Relaxed surfaces of SiAs2Cd2Br2 (I-42d)

Miller indices refer to the conventional cell with roughly a = 11.9 Å, c = 22.3 Å. A slab's termination, or an adsorbate's site, needn't be the most stable one. Unless it was free, the lattice is the bulk crystal's, which may come from another functional.

A (101) slab (32 As, 32 Br, 32 Cd and 16 Si atoms), relaxed in r2SCAN+rVV10 with the first 67 atoms held:
112
Lattice="11.775 0 0 -5.8875 12.4154 0 0 0 35.0001" pbc="T T F"
As 8.831 3.506 11.511
Cd 1.858 8.409 11.62
Cd 4.133 1.927 11.698
Si 10.319 1.589 11.792
Cd 7.293 8.032 11.889
As -3.053 12.139 12.085
As 3.053 12.12 12.121
As 5.908 5.87 12.199
Br 0.142 6.438 12.396
Cd 1.755 4.218 12.932
Si 4.725 10.687 12.981
Si 7.344 4.326 13.266
As 0 2.342 13.518
As 5.888 2.47 13.588
Br -2.524 8.614 13.553
As 3.568 8.614 13.553
Si 1.456 0.486 13.84
Si 4.725 6.54 14.125
Cd 7.642 0.593 14.174
Br 0.142 10.789 14.71
As 5.908 11.357 14.907
As 3.053 5.107 14.985
As 8.722 5.088 15.021
Cd 7.293 9.196 15.217
Si 4.431 3.223 15.314
Cd 10.02 2.885 15.408
Cd 1.858 8.818 15.486
As 2.944 1.306 15.595
Br 0 7.067 16.064
As 5.888 7.153 16.11
Br 8.831 0.811 16.514
Cd -1.338 11.945 16.58
Si 7.05 5.159 16.69
As 5.867 3.181 17.19
Br -2.956 9.927 17.443
Cd 1.338 1.461 17.62
Br -0.142 3.658 17.557
Br 2.956 9.793 17.693
Cd -1.858 7.548 17.843
Cd 4.482 7.531 18.307
Br 2.524 5.822 18.736
As 8.207 5.822 18.736
Br 5.888 11.879 18.655
Br 0 12.18 18.818
Cd 4.482 4.112 19.166
Cd -1.858 4.095 19.63
Br 2.956 1.85 19.78
Br -0.142 7.985 19.916
Cd 1.338 10.183 19.852
Br 8.819 1.716 20.03
As 5.867 8.462 20.282
Si 7.05 6.485 20.783
Cd 4.549 12.114 20.893
Br -2.944 10.832 20.959
As 5.888 4.49 21.363
Br 0 4.576 21.409
As 2.944 10.337 21.878
Cd 1.858 2.825 21.986
Cd -1.755 8.758 22.065
Si 4.431 8.421 22.159
Cd 7.293 2.448 22.256
As 3.053 6.536 22.488
As -3.053 6.555 22.452
As 5.908 0.286 22.566
Br 0.142 0.854 22.763
Si 4.725 5.103 23.347
Cd -4.133 11.05 23.299
Br -0.623 9.265 6.527
Br 8.683 2.962 7.067
Br 2.821 11.308 7.442
Cd 9.996 1.062 8.181
As -4.01 11.863 8.175
Br 5.821 5.346 8.346
Cd 0.528 7.887 8.341
Br -0.038 5.352 8.365
Cd -2.15 10.169 8.587
Cd 3.098 1.624 8.806
Br 3.017 7.711 9.202
Br 5.749 1.271 9.412
Cd 7.296 3.588 9.356
Br -2.893 7.635 9.591
Cd 3.57 10.489 9.787
As -0.056 1.643 9.954
Br 2.945 3.934 10.327
Br 0.095 9.927 10.289
Si -4.725 12.057 10.406
Cd -1.555 5.444 10.539
As 5.858 10.089 10.979
Si 1.44 11.134 23.604
As 3.57 3.057 23.929
Br 9.255 3.055 23.869
As 5.867 9.163 23.881
As 0.009 9.264 23.929
Si 7.369 7.344 24.269
Si 4.739 0.966 24.504
Cd 1.672 7.308 24.567
Br 0.326 5.032 25.202
As 5.97 5.685 25.249
As -2.83 11.931 25.323
As 2.845 11.911 25.378
Cd 3.943 9.556 25.649
Si -1.517 9.977 25.622
Cd 7.336 3.446 25.725
As -3.157 8.246 26.133
Cd 2.699 3.678 26.258
Cd -1.875 6.045 26.331
As 5.698 1.568 26.585
Si 0.859 11.914 26.586
Br 2.925 7.537 26.941
As -0.062 10.058 27.493
Br 9.138 3.986 27.694
Br 2.371 3.82 28.657

A (101) slab (32 As, 32 Br, 32 Cd and 16 Si atoms), relaxed in r2SCAN+rVV10 with the first 67 atoms held:
112
Lattice="11.775 0 0 -5.8875 12.4154 0 0 0 35.0001" pbc="T T F"
As 8.831 3.506 11.511
Cd 1.858 8.409 11.62
Cd 4.133 1.927 11.698
Si 10.319 1.589 11.792
Cd 7.293 8.032 11.889
As -3.053 12.139 12.085
As 3.053 12.12 12.121
As 5.908 5.87 12.199
Br 0.142 6.438 12.396
Cd 1.755 4.218 12.932
Si 4.725 10.687 12.981
Si 7.344 4.326 13.266
As 0 2.342 13.518
As 5.888 2.47 13.588
Br -2.524 8.614 13.553
As 3.568 8.614 13.553
Si 1.456 0.486 13.84
Si 4.725 6.54 14.125
Cd 7.642 0.593 14.174
Br 0.142 10.789 14.71
As 5.908 11.357 14.907
As 3.053 5.107 14.985
As 8.722 5.088 15.021
Cd 7.293 9.196 15.217
Si 4.431 3.223 15.314
Cd 10.02 2.885 15.408
Cd 1.858 8.818 15.486
As 2.944 1.306 15.595
Br 0 7.067 16.064
As 5.888 7.153 16.11
Br 8.831 0.811 16.514
Cd -1.338 11.945 16.58
Si 7.05 5.159 16.69
As 5.867 3.181 17.19
Br -2.956 9.927 17.443
Cd 1.338 1.461 17.62
Br -0.142 3.658 17.557
Br 2.956 9.793 17.693
Cd -1.858 7.548 17.843
Cd 4.482 7.531 18.307
Br 2.524 5.822 18.736
As 8.207 5.822 18.736
Br 5.888 11.879 18.655
Br 0 12.18 18.818
Cd 4.482 4.112 19.166
Cd -1.858 4.095 19.63
Br 2.956 1.85 19.78
Br -0.142 7.985 19.916
Cd 1.338 10.183 19.852
Br 8.819 1.716 20.03
As 5.867 8.462 20.282
Si 7.05 6.485 20.783
Cd 4.549 12.114 20.893
Br -2.944 10.832 20.959
As 5.888 4.49 21.363
Br 0 4.576 21.409
As 2.944 10.337 21.878
Cd 1.858 2.825 21.986
Cd -1.755 8.758 22.065
Si 4.431 8.421 22.159
Cd 7.293 2.448 22.256
As 3.053 6.536 22.488
As -3.053 6.555 22.452
As 5.908 0.286 22.566
Br 0.142 0.854 22.763
Si 4.725 5.103 23.347
Cd -4.133 11.05 23.299
Br -0.657 9.225 6.52
Br 8.679 2.911 7.073
Br 2.828 11.254 7.453
Cd 9.986 1.005 8.198
As -4.023 11.849 8.175
Br 5.822 5.313 8.342
Cd 0.521 7.861 8.327
Br -0.075 5.326 8.355
Cd -2.168 10.149 8.583
Cd 3.11 1.591 8.812
Br 2.995 7.63 9.194
Br 5.756 1.247 9.427
Cd 7.305 3.561 9.35
Br -2.924 7.608 9.586
Cd 3.52 10.415 9.823
As -0.063 1.634 9.951
Br 2.937 3.914 10.313
Br 0.057 9.891 10.271
Si -4.734 12.049 10.41
Cd -1.557 5.444 10.543
As 5.851 10.079 10.98
Si 1.44 11.133 23.603
As 3.57 3.056 23.929
Br 9.254 3.053 23.871
As 5.867 9.164 23.881
As 0.009 9.264 23.929
Si 7.369 7.344 24.269
Si 4.739 0.966 24.503
Cd 1.672 7.307 24.567
Br 0.326 5.031 25.201
As 5.97 5.686 25.25
As -2.831 11.931 25.324
As 2.844 11.91 25.379
Cd 3.944 9.556 25.649
Si -1.519 9.977 25.621
Cd 7.335 3.449 25.725
As -3.158 8.245 26.133
Cd 2.694 3.673 26.256
Cd -1.875 6.043 26.329
As 5.697 1.569 26.585
Si 0.857 11.915 26.585
Br 2.921 7.54 26.944
As -0.066 10.061 27.494
Br 9.137 3.986 27.696
Br 2.365 3.816 28.656

A (110) slab (32 As, 32 Br, 32 Cd and 16 Si atoms), relaxed in r2SCAN+rVV10 with the first 56 atoms held:
112
Lattice="13.7406 0 0 -3.65 13.247 0 0 0 31.3901" pbc="T T F"
As 8.335 1.386 11.595
Br -0.711 8.529 11.623
Br 9.098 11.501 11.641
As 1.738 11.838 11.623
Cd 1.986 9.264 11.685
Cd -2.126 12.548 11.711
Si 4.032 12.368 11.761
As 6.952 4.616 13.172
Cd 9.244 5.817 13.246
Br 11.747 1.892 13.317
Si 7.055 2.188 13.406
Cd 5.075 9.025 13.367
As 4.754 1.612 13.614
Br 0.485 4.864 13.614
Br 9.606 8.383 13.614
As 5.336 11.635 13.614
Si 1.16 12.488 13.821
Br 2.692 8.043 13.91
Cd 7.784 12.58 13.86
Cd -1.757 9.413 13.981
As -1.209 11.942 14.055
Cd 10.382 2.248 15.542
Cd 6.124 5.34 15.516
Si 4.284 12.698 15.466
As 7.835 1.803 15.604
Br 10.374 5.044 15.604
Br 6.465 8.044 15.586
As 2.273 11.467 15.632
As 0.965 1.803 15.786
Cd 3.512 2.248 15.848
Br 3.504 5.044 15.786
Br -0.405 8.044 15.804
As 9.143 11.467 15.758
Cd -0.746 5.34 15.874
Si -2.587 12.698 15.924
As 5.662 11.942 17.335
Cd 5.114 9.413 17.409
Br 9.562 8.043 17.48
Cd 0.913 12.58 17.53
Si 8.031 12.488 17.569
As 11.625 1.612 17.777
Br 7.355 4.864 17.777
Br 2.735 8.383 17.777
As -1.534 11.635 17.777
Si 0.185 2.188 17.984
Cd -1.795 9.025 18.023
Br 4.876 1.892 18.073
Cd 2.374 5.817 18.144
As 0.081 4.616 18.218
Si -2.838 12.368 19.629
Cd 8.856 9.264 19.705
Br 2.228 11.501 19.749
Cd 4.744 12.548 19.679
As 1.465 1.386 19.795
Br 6.159 8.529 19.767
As 8.609 11.838 19.767
Br 1.368 1.62 6.5
As 3.735 5.482 7.106
Br 8.556 11.784 7.346
As 5.859 8.47 7.464
Cd 8.235 9.222 7.935
Si 5.65 6.196 7.968
Cd 2.37 3.409 8.216
Cd 0.239 0.414 8.488
As 0.724 5.414 8.802
Br 10.478 8.383 8.89
Br 4.399 1.559 9.041
Br -1.661 11.84 9.236
Br 11.787 1.632 9.325
Si 2.863 6.235 9.301
As 7.115 5.042 9.388
As 2.82 8.554 9.354
Si 5.065 9.055 9.678
As 4.883 11.452 9.701
Cd 7.209 12.474 9.84
Cd 6.742 2.449 9.884
Cd 8.768 6.964 10.263
Br 1.103 1.87 11.115
Br 10.772 5.195 11.172
Cd -0.126 5.737 11.188
Si 5.814 5.713 11.315
As 3.548 5.31 11.385
As 6.456 8.015 11.392
Cd 3.64 2.713 11.505
Cd 10.51 2.713 19.885
As 10.418 5.31 20.005
As -0.414 8.015 19.999
Si -1.056 5.713 20.075
Br 3.901 5.195 20.218
Cd 6.745 5.737 20.202
Br 7.973 1.87 20.275
Cd 1.898 6.964 21.127
Cd -0.128 2.449 21.506
Cd 0.339 12.474 21.55
Si -1.806 9.055 21.712
As -1.987 11.452 21.689
As 0.245 5.042 22.002
As 9.69 8.554 22.036
Br 4.917 1.632 22.065
Si 9.733 6.235 22.089
Br 5.209 11.84 22.154
Br 11.27 1.559 22.349
Br 3.608 8.383 22.501
As 7.594 5.414 22.588
Cd 7.11 0.414 22.902
Cd 9.24 3.409 23.174
Si -1.221 6.196 23.423
Cd 1.365 9.222 23.455
As -1.011 8.47 23.926
Br 1.686 11.784 24.044
As 10.605 5.482 24.285
Br 8.238 1.62 24.89

A (101) slab (32 As, 32 Br, 32 Cd and 16 Si atoms), relaxed in r2SCAN+rVV10 with the first 64 atoms held:
112
Lattice="11.775 0 0 -5.8875 12.4154 0 0 0 34.65" pbc="T T F"
Br 0.142 0.854 11.646
Si 4.725 5.103 12.231
Cd -4.133 11.05 12.182
Si 1.456 11.157 12.516
As 3.568 3.03 12.803
Br 9.251 3.03 12.803
As 5.888 9.173 12.768
As 0 9.302 12.838
Si 7.344 7.318 13.09
Si 4.725 0.956 13.375
Cd 1.755 7.425 13.424
Br 0.142 5.205 13.96
As 5.908 5.773 14.157
As -2.835 11.939 14.235
As 2.835 11.92 14.271
Cd 7.293 3.612 14.467
Si -1.456 10.054 14.564
Cd 1.858 3.234 14.736
Cd 4.133 9.717 14.658
As -2.944 8.138 14.845
Br 0 1.483 15.314
As 5.888 1.57 15.36
Cd -1.338 6.361 15.83
Br 2.944 7.642 15.764
Si 1.163 11.99 15.94
As -0.02 10.013 16.44
Br 8.819 4.344 16.693
Br 5.746 10.49 16.807
Br 2.956 4.209 16.943
Cd 7.226 8.292 16.87
Cd 9.917 1.965 17.093
Cd 4.482 1.947 17.557
Br 5.888 6.295 17.905
Br 2.524 0.238 17.986
As 8.207 0.238 17.986
Br 0 6.596 18.067
Cd -1.406 10.944 18.416
Cd 4.029 10.926 18.88
Br -2.931 8.682 19.03
Cd 1.338 4.599 19.102
Br -0.142 2.401 19.166
Br 2.931 8.547 19.28
As 5.867 2.878 19.532
Si 7.05 0.901 20.033
Cd 4.549 6.53 20.143
Br 8.831 5.249 20.209
As 0 11.321 20.613
Br 5.888 11.408 20.659
As 2.944 4.753 21.128
Cd -4.029 9.657 21.236
Cd 10.02 3.174 21.315
Si 4.431 2.837 21.409
Cd 1.406 9.279 21.506
As 3.053 0.952 21.737
As 8.722 0.971 21.702
As 0.02 7.118 21.816
Br 6.029 7.686 22.013
Cd 7.642 5.466 22.549
Si -1.163 11.935 22.597
Si 1.456 5.573 22.883
As 5.888 3.589 23.135
As 0 3.718 23.204
As -2.319 9.861 23.17
Br 3.363 9.861 23.17
Br 2.943 5.265 6.754
Br 0.252 12.129 7.269
Br 5.836 11.851 7.462
As 7.719 5.415 7.74
Cd 4.386 3.844 8.399
Br 2.971 1.67 8.473
Cd 3.081 7.061 8.656
Br 0.387 8.009 8.702
Br 9.021 1.96 8.948
As 5.407 8.372 8.931
Cd 1.204 10.591 8.921
Cd -2.12 4.667 9.31
Si 6.877 6.591 9.537
Cd 4.613 12.16 9.591
Br -3.01 10.667 9.787
Br 0.378 4.567 10.077
As 5.99 4.479 10.29
Cd 2.019 2.523 10.741
Cd -1.575 8.715 10.807
As 2.988 10.481 10.799
Si 4.427 8.561 11.047
Cd 7.379 2.314 11.058
As 8.583 6.69 11.18
As 5.882 0.256 11.437
As 3.108 6.609 11.42
Si 7.413 1.802 23.517
Cd 1.725 1.804 23.804
Si -1.002 7.919 23.786
As -2.61 6.235 24.441
As 5.93 0.204 24.512
As 2.905 6.266 24.511
Br -5.481 11.841 24.513
Cd 1.372 10.401 24.909
Si -1.339 4.285 25.046
Cd 4.22 4.075 25.155
Cd 9.961 0.388 25.512
As 8.687 2.612 25.456
Cd -3.05 10.603 25.53
As -0.138 8.486 25.862
Br 2.773 2.128 26.222
Cd 7.302 6.491 26.18
Si 1.279 6.596 26.19
Br 5.841 8.586 26.698
As -0.096 4.823 27.006
Br 3.057 10.862 27.086
Cd 3.291 7.875 27.154
Br 5.772 4.743 27.319
Br -3.004 10.857 27.953

A (112) slab (32 As, 32 Br, 32 Cd and 16 Si atoms), relaxed in r2SCAN+rVV10 with the first 38 atoms held:
112
Lattice="13.7406 0 0 0 16.6524 0 0 0 27.4783" pbc="T T F"
As 5.406 6.182 12.41
Br 9.224 8.623 12.444
Br 5.45 10.298 12.444
Br 12.321 10.517 12.444
Br 2.354 12.192 12.444
As 12.276 14.634 12.41
As 2.116 0 12.636
As 8.986 4.163 12.636
As 12.776 1.99 12.827
As 5.906 2.173 12.827
Br 2.31 8.326 12.783
Br 9.18 12.489 12.783
Br 1.994 4.46 12.916
Br 12.627 6.336 12.93
Br 5.757 14.48 12.93
Br 8.864 16.356 12.916
Si 6.685 4.371 13.212
Si 13.556 16.445 13.212
Cd 10.229 1.928 13.272
Cd 3.359 2.235 13.272
Cd 6.84 8.079 13.425
Cd 13.711 12.736 13.425
Cd 9.93 6.398 13.665
Cd 3.06 14.417 13.665
Cd 13.672 8.694 13.813
Cd 6.802 12.122 13.813
As 6.789 4.605 15.64
As 13.659 16.211 15.64
Br 6.386 0 15.888
Br 13.256 4.163 15.888
Br 2.817 6.354 15.901
As 9.643 10.345 15.867
As 2.772 10.471 15.867
Br 9.687 14.462 15.901
As 6.579 8.326 16.036
As 13.45 12.489 16.036
Br 10.237 1.99 16.068
Br 3.366 2.173 16.068
Cd 12.506 1.785 7.752
Cd 5.636 2.378 7.752
As 5.009 7.767 8.813
As 11.88 13.048 8.813
Br 1.592 10.268 9.136
Br 8.462 10.548 9.136
Br 1.012 6.259 9.242
Br 7.882 14.556 9.242
As 8.287 6.041 9.297
Br 11.534 8.41 9.286
Br 4.664 12.405 9.286
As 1.417 14.775 9.297
As 0.899 2.094 9.443
As 7.769 2.069 9.443
As 4.761 4.22 9.45
As 11.631 16.595 9.45
As 4.411 0.484 9.545
As 11.282 3.679 9.545
Cd 5.958 10.014 9.661
Cd 12.829 10.801 9.661
Si 6.089 6.158 10.128
Si 12.959 14.657 10.128
Si 2.08 0.14 10.224
Si 8.951 4.023 10.224
Cd 12.209 6.063 10.189
Cd 2.875 8.184 10.17
Cd 9.746 12.631 10.17
Cd 5.339 14.753 10.189
Cd 9.159 0.013 10.308
Cd 2.289 4.15 10.308
Si 12.527 1.86 10.568
Si 5.657 2.304 10.568
As 10.118 6.416 16.309
As 13.115 8.737 16.331
As 6.245 12.079 16.331
As 3.247 14.4 16.309
Cd 0.725 1.894 16.536
Cd 7.595 2.269 16.536
Si 7.788 6.465 16.816
Si 0.918 14.35 16.816
Cd 4.099 8.502 16.939
Cd 10.969 12.313 16.939
Cd 4.552 4.477 16.979
Cd 0.435 6.439 16.995
Si 10.764 8.617 16.956
Si 3.894 12.199 16.956
Cd 7.305 14.377 16.995
Cd 11.422 16.339 16.979
Si 7.608 10.209 17.054
Si 0.738 10.606 17.054
Cd 11.438 5.693 18.626
Cd 4.567 15.123 18.626
As 7.06 6.427 19.095
As 0.19 14.388 19.095
Br 7.374 1.916 19.167
Br 0.503 2.247 19.167
As 10.791 8.258 19.346
As 3.921 12.557 19.346
Br 4.101 4.339 19.43
Si 8.479 8.257 19.362
As 0.814 10.402 19.427
As 7.684 10.413 19.427
Si 1.609 12.559 19.362
Br 10.971 16.476 19.43
Br 0.218 5.926 19.527
Br 7.089 14.889 19.527
Cd 8.318 4.269 19.595
Br 3.703 8.063 19.581
Br 10.573 12.753 19.581
Cd 1.447 16.547 19.595
Cd 5.116 10.216 19.67
Cd 11.987 10.599 19.67
Br 3.911 0.451 20.182
Br 10.782 3.712 20.182

A (103) slab (32 As, 32 Br, 32 Cd and 16 Si atoms), relaxed in r2SCAN+rVV10 with the first 57 atoms held:
112
Lattice="11.775 0 0 -5.8875 20.7712 0 0 0 29.4773" pbc="T T F"
As -0.02 1.04 11.739
Si -1.163 9.646 11.837
As -2.835 11.316 11.807
As 2.835 11.35 11.786
Br 5.746 1.271 12.295
Si 1.163 3.004 12.292
Si -1.456 13.113 12.463
Cd 4.133 13.453 12.55
Br 2.944 15.802 12.626
Br 5.888 4.97 12.702
As 0 5.022 12.785
Cd 1.406 7.237 13.03
Cd 7.746 6.775 13.075
As -2.944 14.915 13.176
Cd -1.338 16.946 13.209
Br 2.956 19.366 13.319
Br 6.029 8.87 13.386
Br -2.956 19.125 13.468
Si 1.456 11.136 13.687
As 0.02 9.265 13.841
Cd 10.369 0.861 13.915
Cd 7.642 11.062 14.029
Cd 4.029 0.615 14.309
As 0 12.904 14.334
As 2.319 2.557 14.396
Br 8.412 2.557 14.396
Cd 4.029 4.499 14.484
As 5.888 12.981 14.458
Cd 1.755 14.823 14.763
Cd 10.369 4.253 14.877
As 5.908 16.62 14.952
Si 7.344 14.749 15.106
Br 2.931 6.76 15.325
Br 0.142 17.014 15.406
Br 8.844 6.519 15.474
Cd 4.549 8.939 15.584
As 2.944 10.97 15.617
Cd 1.858 19.11 15.717
Cd -4.482 18.648 15.762
As 0 0.092 16.007
Br 5.888 0.143 16.091
Br 8.831 10.082 16.166
Cd -1.755 12.432 16.243
Si 4.431 12.771 16.33
Si 1.163 2.11 16.501
Br 5.746 3.842 16.498
As -3.053 14.534 17.007
As 3.053 14.568 16.986
Si 4.725 16.239 16.956
As -0.02 4.073 17.054
Br 0 7.846 17.349
Cd 1.338 10.093 17.449
Cd 7.226 5.779 17.54
Br -2.524 18.322 17.495
As 3.568 18.322 17.495
Br 5.888 8.026 17.64
As 5.867 11.799 17.935
Br -5.244 18.683 7.737
As -0.058 2.439 8.181
Cd 1.373 0.339 8.45
Br -1.925 20.472 8.787
As -0.052 5.941 8.871
As 8.886 0.337 9.178
Si 1.168 4.058 9.223
Cd 4.742 19.298 9.636
As -0.234 10.252 9.726
Cd 1.167 8.062 9.838
Si 10.227 2.057 10.178
Br 5.5 13.877 10.156
Cd 3.884 1.696 10.362
As 8.864 3.904 10.407
Si 0.866 12.03 10.746
As 2.839 3.93 10.89
Si -1.35 5.554 10.9
As 0.021 14.107 10.957
Cd 1.546 20.195 11.081
Br 3.356 7.54 11.235
As 9.291 7.654 11.166
Br -0.021 18.001 11.18
Cd 6.975 15.455 11.482
Br 5.995 17.888 11.491
Si 4.587 20.505 17.962
As 2.741 1.231 18.08
As 8.776 1.259 18.226
Cd 3.841 3.492 18.353
Si 7.1 13.791 18.528
Si 10.119 3.101 18.599
Br -0.036 12.125 18.554
As 6.024 15.904 18.892
Cd -1.682 6.8 19.152
Br 0.16 15.776 19.186
Br 3.564 5.803 19.449
Cd 2.019 17.587 19.39
Cd -4.403 18.266 19.364
As 8.634 4.755 19.497
Cd 1.094 4.875 19.538
Si 1.014 1.267 19.689
Cd 4.074 12.02 19.712
Br 2.62 9.62 19.89
Br -2.405 9.296 20.098
As 5.712 20.118 20.054
Cd -2.306 15.581 20.177
Cd -2.009 12.007 20.458
As -0.197 2.932 20.647
As 7.864 13.636 20.74
Cd 4.27 15.438 20.675
Cd 0.186 9.384 21.04
Br -2.639 17.885 21.379
Br 0.243 6.834 21.454
Br 3.126 13.327 21.721
Br 2.849 17.33 21.867
Br -0.238 11.471 22.47
